Relaxed structures from a DFT study of the aqueous cleavage of the Si-O bond of Si(OH)2F-OSiH3 (a cluster model of SiO2) by water (helped by F⁻); 3 further explicit waters

They can include metastable forms and fragments. Learned potentials proposed many of the starting structures.

The reactants' complex (2 F, 13 H, 7 O and 2 Si atoms, charge -1, singlet), relaxed in B3LYP-D4 in a continuum of water:
24
pbc="F F F"
O -2.057 0.224 -1.326
Si -1.74 -1.234 -0.717
O -0.608 -2.1 -1.477
F -3.1 -2.08 -0.92
O -1.44 -1.176 0.878
Si -1.758 -0.446 2.32
O 1.866 -1.258 -1.379
F -0.348 2.019 -1.106
O 1.567 1.161 -2.636
O 0.946 1.86 1.131
O 2.153 -0.567 1.275
H -1.367 0.971 -1.236
H 0.354 -1.792 -1.445
H -2.06 0.991 2.113
H -2.92 -1.109 2.959
H -0.563 -0.592 3.181
H 1.836 -0.383 -1.841
H 2.009 -1.036 -0.426
H 2.318 1.766 -2.548
H 0.847 1.548 -2.064
H 0.366 2.154 1.848
H 0.405 1.939 0.295
H 1.669 0.299 1.291
H 1.626 -1.162 1.829

The products' complex (2 F, 13 H, 7 O and 2 Si atoms, charge -1, singlet), relaxed in B3LYP-D4 in a continuum of water:
24
pbc="F F F"
O -1.807 1.269 0.681
Si -1.876 -0.346 0.539
O -1.503 -0.909 -0.928
F -3.432 -0.689 0.795
O 0.236 2.229 -0.767
Si -0.006 2.648 -2.35
O 0.467 -3.121 0.981
F 0.838 -1.771 -1.192
O 1.301 0.28 2.533
O -1.007 -1.057 1.723
O 1.955 0.371 -0.169
H -1.067 1.714 0.187
H -0.561 -1.256 -1.091
H 1.093 3.514 -2.847
H -0.086 1.441 -3.213
H -1.286 3.391 -2.405
H 0.68 -2.704 0.097
H -0.01 -3.939 0.775
H 1.811 -0.333 3.083
H 0.447 -0.178 2.368
H -0.526 -1.912 1.507
H 0.942 1.53 -0.554
H 1.824 0.291 0.805
H 1.575 -0.463 -0.557

An intermediate (2 F, 13 H, 7 O and 2 Si atoms, charge -1, singlet), relaxed in B3LYP-D4 in a continuum of water:
24
pbc="F F F"
O -1.31 0.82 0.241
Si -1.165 -0.821 0.235
O -0.955 -1.668 1.66
F -2.866 -1.026 0.295
O -1.04 -1.579 -1.239
Si -2.118 -2.162 -2.334
O 0.735 -0.765 0.221
F 0.546 2.544 -0.385
O 1.794 0.73 -1.67
O 1.802 2.802 1.832
O 1.899 0.165 2.385
H -0.544 1.42 0.037
H -1.791 -1.924 2.074
H -2.902 -3.293 -1.777
H -3.053 -1.105 -2.794
H -1.338 -2.649 -3.497
H 1.158 -0.282 -0.554
H 1.173 -0.42 1.062
H 1.334 1.526 -1.264
H 1.388 0.607 -2.541
H 1.335 2.749 0.944
H 2.675 3.175 1.644
H 1.89 1.153 2.256
H 1.352 0.003 3.169

An intermediate (2 F, 13 H, 7 O and 2 Si atoms, charge -1, singlet), relaxed in B3LYP-D4 in a continuum of water:
24
pbc="F F F"
O 0.106 2.422 -1.33
Si 0.541 0.832 -1
O 0.139 -0.435 -2.045
F 2.025 1.067 -1.879
O -0.954 0.598 -0.125
Si -2.013 1.673 0.51
O -1.331 -1.885 0.998
F 3.887 0.38 0.625
O 0.464 -0.613 2.637
O 0.079 -3.047 -1.111
O 1.483 0.468 0.355
H 0.775 2.914 -1.828
H 0.798 -0.542 -2.747
H -2.947 0.906 1.376
H -1.345 2.699 1.352
H -2.819 2.364 -0.529
H -0.867 -2.48 0.368
H -1.29 -1.015 0.534
H -0.054 -0.018 3.199
H -0.205 -1.182 2.181
H -0.472 -3.564 -1.717
H 0.079 -2.133 -1.486
H 1.033 0.163 1.183
H 2.888 0.426 0.481
